Relaxed point defects in Sc4HfN5 (Immm)

Each is one defect in a periodic cell, named by the atoms that it adds and removes. Nearby atoms may have rearranged, and its site needn't be the most stable one. Unless it was free, the lattice is the bulk crystal's, which may come from another functional.

One interstitial Ne atom (Hf7N35NeSc28), relaxed in r2SCAN with the lattice free:
71
Lattice="-3.2025 -9.0289 0.0012 -4.8023 2.2556 8.0136 -4.8015 2.2576 -8.0137" pbc="T T T"
N -6.387 -2.259 -6.473
Sc -6.411 -4.511 -6.394
Sc -6.401 -0.038 -6.399
N -7.995 -4.408 -4.985
Sc -4.794 2.136 -4.922
Sc -7.994 -2.278 -4.814
Sc -4.766 -2.242 -4.813
N -4.79 -0.016 -4.834
Sc -6.224 -4.416 -3.25
N -6.239 -6.909 -3.216
Ne -7.987 -5.605 -3.179
Sc -9.762 -4.429 -3.246
N -9.616 -2.276 -3.213
N -6.37 -2.279 -3.212
N -3.18 -2.27 -3.211
Sc -6.411 -0.016 -3.231
Sc -3.171 -0.017 -3.229
N -6.543 2.124 -3.215
Sc -4.789 -6.795 -1.655
Sc -7.995 2.22 -1.654
N -11.2 -4.522 -1.576
N -4.786 -4.517 -1.575
Sc -7.997 -2.274 -1.623
Sc -4.771 -2.25 -1.629
N -8.003 -0.036 -1.554
N -1.579 -0.031 -1.558
N -4.789 -0.019 -1.544
Sc -4.794 2.129 -1.493
N -7.997 -4.41 -1.385
N -6.407 -6.799 0.001
N -3.192 -6.788 -0.027
Hf -9.586 -4.515 0.013
Hf -6.402 -4.507 0.007
Hf -3.194 -4.516 -0.012
N -9.603 -2.262 0.007
N -6.386 -2.263 0.01
N -3.188 -2.276 -0.007
Hf -9.596 -0.017 -0.009
Hf -6.399 -0.048 0.015
Hf -3.177 -0.043 0.015
N -9.592 2.235 -0.014
N -6.381 2.231 0.002
N -4.797 -4.517 1.545
Sc -4.777 -6.774 1.614
N -11.211 -4.542 1.557
N -7.992 -4.529 1.579
Sc -7.999 -2.261 1.641
Sc -4.792 -2.275 1.64
N -7.994 -0.019 1.562
N -4.79 -0.026 1.564
N -1.577 -0.031 1.554
Sc -7.973 2.222 1.611
Sc -4.79 2.23 1.653
N -6.408 -6.775 3.213
Sc -9.589 -4.547 3.239
Sc -6.416 -4.506 3.21
N -9.58 -2.255 3.213
N -6.393 -2.275 3.206
N -3.204 -2.289 3.193
Sc -6.389 -0.021 3.223
Sc -3.198 -0.042 3.232
N -6.38 2.224 3.19
N -7.983 -4.529 4.801
Sc -7.961 -2.264 4.785
Sc -4.796 -2.283 4.783
N -4.809 -0.024 4.802
Sc -4.818 2.234 4.784
Sc -6.416 -4.512 6.387
N -6.396 -2.273 6.445
Sc -6.388 -0.023 6.366
Hf -4.792 2.23 7.982
